Relaxed surfaces of IrRe8Os (Amm2)

Miller indices refer to the conventional cell with roughly a = 4.4 Å, b = 13.8 Å, c = 4.8 Å. A slab's termination, or an adsorbate's site, needn't be the most stable one. Unless it was free, the lattice is the bulk crystal's, which may come from another functional.

A (100) slab (3 Ir, 3 Os and 24 Re atoms), relaxed in r2SCAN with the first 10 atoms held:
30
Lattice="4.7752 0 0 2.3876 6.9217 0 0 0 25.5175" pbc="T T F"
Ir 4.768 0 11.659
Re 2.384 1.381 11.659
Re 4.812 2.769 11.659
Re 2.425 4.153 11.659
Re 4.771 5.541 11.659
Os 3.187 0 13.859
Re 0.802 1.388 13.859
Re 3.167 2.77 13.859
Re 5.555 4.152 13.859
Re 3.189 5.534 13.859
Ir 0.002 0 7.279
Re 2.384 1.377 7.339
Re 4.776 2.76 7.307
Re 2.389 4.162 7.307
Re 4.771 5.544 7.339
Os 3.18 0 9.389
Re 0.801 1.402 9.389
Re 3.164 2.776 9.377
Re 5.552 4.146 9.377
Re 3.189 5.519 9.389
Ir 4.774 0 16.121
Re 2.392 1.398 16.118
Re 4.81 2.774 16.144
Re 2.422 4.148 16.144
Re 4.78 5.524 16.118
Os 3.186 0 18.204
Re 0.807 1.389 18.187
Re 3.187 2.761 18.228
Re 5.574 4.161 18.228
Re 3.195 5.532 18.187

A (001) slab (5 Ir, 5 Os and 40 Re atoms), relaxed in r2SCAN with the first 20 atoms held:
50
Lattice="4.399 0 0 0 13.8434 0 0 0 24.8792" pbc="T T F"
Re 2.2 2.77 10.434
Re 2.2 11.074 10.434
Os 2.2 0 10.454
Re 2.2 5.534 10.456
Re 2.2 8.309 10.456
Ir 0 0 12.035
Re 0 5.541 12.039
Re 0 8.302 12.039
Re 0 2.769 12.079
Re 0 11.075 12.079
Re 2.2 1.388 12.844
Re 2.2 4.152 12.822
Os 2.2 6.922 12.842
Re 2.2 9.691 12.822
Re 2.2 12.456 12.844
Re 0 1.381 14.426
Ir 0 6.922 14.423
Re 0 12.463 14.426
Re 0 4.153 14.467
Re 0 9.69 14.467
Ir 0 0 7.345
Re 0 2.747 7.395
Re 0 5.553 7.406
Re 0 8.29 7.406
Re 0 11.096 7.395
Re 2.2 1.427 8.084
Re 2.2 4.136 8.059
Os 2.2 6.922 8.062
Re 2.2 9.708 8.059
Re 2.2 12.416 8.084
Re 0 1.412 9.633
Re 0 12.431 9.633
Re 0 4.179 9.652
Ir 0 6.922 9.655
Re 0 9.664 9.652
Os 2.2 0 15.238
Re 2.2 2.757 15.239
Re 2.2 11.087 15.239
Re 2.2 5.521 15.251
Re 2.2 8.323 15.251
Re 0 2.802 16.844
Re 0 5.515 16.787
Re 0 8.328 16.787
Re 0 11.042 16.844
Ir 0 0 16.852
Re 2.2 1.355 17.48
Re 2.2 4.157 17.505
Os 2.2 6.922 17.509
Re 2.2 9.686 17.505
Re 2.2 12.488 17.48

A (051) slab (5 Ir, 5 Os and 40 Re atoms), relaxed in r2SCAN with the first 20 atoms held:
50
Lattice="4.399 0 0 0 13.7995 0 0 0 24.9269" pbc="T T F"
Re 0 2.755 10.464
Re 0 5.552 10.481
Re 0 8.312 10.481
Re 0 11.038 10.458
Ir 0 13.793 10.459
Os 2.2 2.757 12.061
Re 2.2 5.521 12.059
Re 2.2 8.26 12.05
Re 2.2 11.019 12.052
Re 2.2 13.797 12.065
Re 0 1.37 12.853
Ir 0 4.125 12.854
Re 0 6.886 12.859
Re 0 9.683 12.877
Re 0 12.443 12.876
Re 2.2 1.351 14.447
Re 2.2 12.391 14.446
Re 2.2 4.128 14.46
Os 2.2 6.888 14.456
Re 2.2 9.652 14.455
Re 2.2 2.758 7.381
Re 2.2 5.554 7.377
Os 2.2 8.298 7.391
Re 2.2 11.001 7.422
Re 2.2 13.794 7.389
Ir 0 9.707 8.037
Re 0 1.433 8.1
Re 0 4.163 8.089
Re 0 6.905 8.093
Re 0 12.46 8.094
Re 2.2 4.13 9.643
Re 2.2 6.876 9.649
Re 2.2 1.38 9.661
Re 2.2 9.675 9.654
Os 2.2 12.415 9.672
Ir 0 8.271 15.244
Re 0 0.042 15.286
Re 0 2.778 15.282
Re 0 5.523 15.26
Re 0 10.992 15.253
Re 2.2 0.013 16.835
Re 2.2 2.727 16.836
Re 2.2 5.462 16.831
Re 2.2 8.229 16.826
Os 2.2 10.955 16.868
Re 0 1.334 17.535
Re 0 6.897 17.523
Re 0 9.707 17.488
Re 0 4.14 17.552
Ir 0 12.393 17.555

A (011) slab (3 Ir, 3 Os and 24 Re atoms), relaxed in r2SCAN with the first 10 atoms held:
30
Lattice="4.399 0 0 0 7.3219 0 0 0 27.4523" pbc="T T F"
Ir 0 1.555 11.774
Re 2.2 3.13 12.086
Re 0 6.274 12.719
Re 2.2 0.507 12.991
Re 0 3.64 13.584
Re 2.2 5.208 13.872
Re 0 1.029 14.485
Os 2.2 2.596 14.794
Re 0 5.744 15.427
Re 2.2 7.294 15.678
Ir 0 0.099 7.37
Re 2.2 1.324 7.744
Re 0 4.783 8.308
Re 2.2 6.18 8.529
Re 0 2.134 8.998
Re 2.2 3.641 9.315
Re 0 6.751 10.017
Os 2.2 1.016 10.274
Re 0 4.171 10.904
Re 2.2 5.731 11.179
Ir 0 3.111 16.277
Re 2.2 4.683 16.596
Re 0 0.511 17.244
Re 2.2 2.043 17.486
Re 0 5.202 18.139
Re 2.2 6.797 18.498
Re 0 2.578 18.959
Os 2.2 4.129 19.168
Re 0 0.165 19.835
Re 2.2 1.501 20.059
